Relaxed crystal structures

MnThSe3 (Cmcm), relaxed in r2SCAN+rVV10:
{"group": "Cmcm", "cell": {"a": 4.042, "b": 12.619, "c": 9.319}, "sites": [["Th", "4c", 0, 0.7504, 0.25], ["Mn", "4a", 0, 0, 0], ["Se", "4c", 0, 0.0814, 0.25], ["Se", "8f", 0, 0.3569, 0.0582]]}

MnPtSe3 (R-3), relaxed in r2SCAN+rVV10:
{"group": "R-3", "cell": {"a": 6.506, "c": 17.098}, "sites": [["Mn", "6c", 0, 0, 0.3611], ["Pt", "6c", 0, 0, 0.1587], ["Se", "18f", 0.3147, 0.0214, 0.2497]]}

MnPtSe3 (C2/m), relaxed in r2SCAN+rVV10:
{"group": "C2/m", "cell": {"a": 6.395, "b": 11.296, "c": 6.301, "beta": 109.1}, "sites": [["Pt", "4g", 0, 0.1639, 0], ["Mn", "4h", 0, 0.3456, 0.5], ["Se", "4i", 0.2101, 0, 0.2594], ["Se", "8j", 0.2504, 0.3155, 0.2393]]}

NiGeSe3 (R-3), relaxed in r2SCAN+rVV10:
{"group": "R-3", "cell": {"a": 6.195, "c": 19.025}, "sites": [["Ni", "6c", 0, 0, 0.166], ["Ge", "6c", 0, 0, 0.4375], ["Se", "18f", 0.3358, 0.0461, 0.085]]}

NiMnSe3 (P-3m1), relaxed in r2SCAN+rVV10:
{"group": "P-3m1", "cell": {"a": 3.622, "c": 16.174}, "sites": [["Ni", "2c", 0, 0, 0.143], ["Mn", "2c", 0, 0, 0.3288], ["Se", "2d", "1/3", "2/3", 0.0672], ["Se", "2d", "2/3", "1/3", 0.2268], ["Se", "2d", "1/3", "2/3", 0.4121]]}

NiMnSe3 (P21/c), relaxed in r2SCAN+rVV10:
{"group": "P2_1/c", "cell": {"a": 7.001, "b": 5.341, "c": 5.549, "beta": 100.67}, "sites": [["Ni", "2a", 0, 0, 0], ["Mn", "2d", 0.5, 0.5, 0], ["Se", "2b", 0.5, 0, 0], ["Se", "4e", 0.1075, 0.6188, 0.894]]}

NiNbSe3 (C2/m), relaxed in r2SCAN+rVV10:
{"group": "C2/m", "cell": {"a": 14.252, "b": 3.463, "c": 9.404, "beta": 116.54}, "sites": [["Nb", "2a", 0, 0, 0], ["Nb", "2c", 0, 0, 0.5], ["Ni", "4i", 0.4803, 0, 0.2359], ["Se", "4i", 0.1016, 0, 0.3191], ["Se", "4i", 0.3576, 0, 0.976], ["Se", "4i", 0.3582, 0, 0.3314]]}

NiNbSe3 (P21/m), relaxed in r2SCAN+rVV10:
{"group": "P2_1/m", "cell": {"a": 6.705, "b": 3.496, "c": 9.267, "beta": 106.95}, "sites": [["Nb", "2e", 0.8369, 0.25, 0.3101], ["Ni", "2e", 0.6136, 0.75, 0.0918], ["Se", "2e", 0.4445, 0.25, 0.174], ["Se", "2e", 0.9771, 0.75, 0.1639], ["Se", "2e", 0.2333, 0.25, 0.4979]]}

NiNbSe3 (C2/m), relaxed in r2SCAN+rVV10:
{"group": "C2/m", "cell": {"a": 12.738, "b": 3.502, "c": 9.734, "beta": 96.12}, "sites": [["Nb", "4i", 0.264, 0, 0.3167], ["Ni", "4i", 0.7602, 0, 0.0994], ["Se", "4i", 0.1384, 0, 0.0929], ["Se", "4i", 0.9019, 0, 0.2727], ["Se", "4i", 0.361, 0, 0.5801]]}

NiNbSe3 (C2/m), relaxed in LDA:
{"group": "C2/m", "cell": {"a": 12.385, "b": 3.41, "c": 9.536, "beta": 96}, "sites": [["Nb", "4i", 0.2643, 0, 0.3195], ["Ni", "4i", 0.7613, 0, 0.0994], ["Se", "4i", 0.135, 0, 0.0934], ["Se", "4i", 0.9065, 0, 0.2723], ["Se", "4i", 0.367, 0, 0.5796]]}
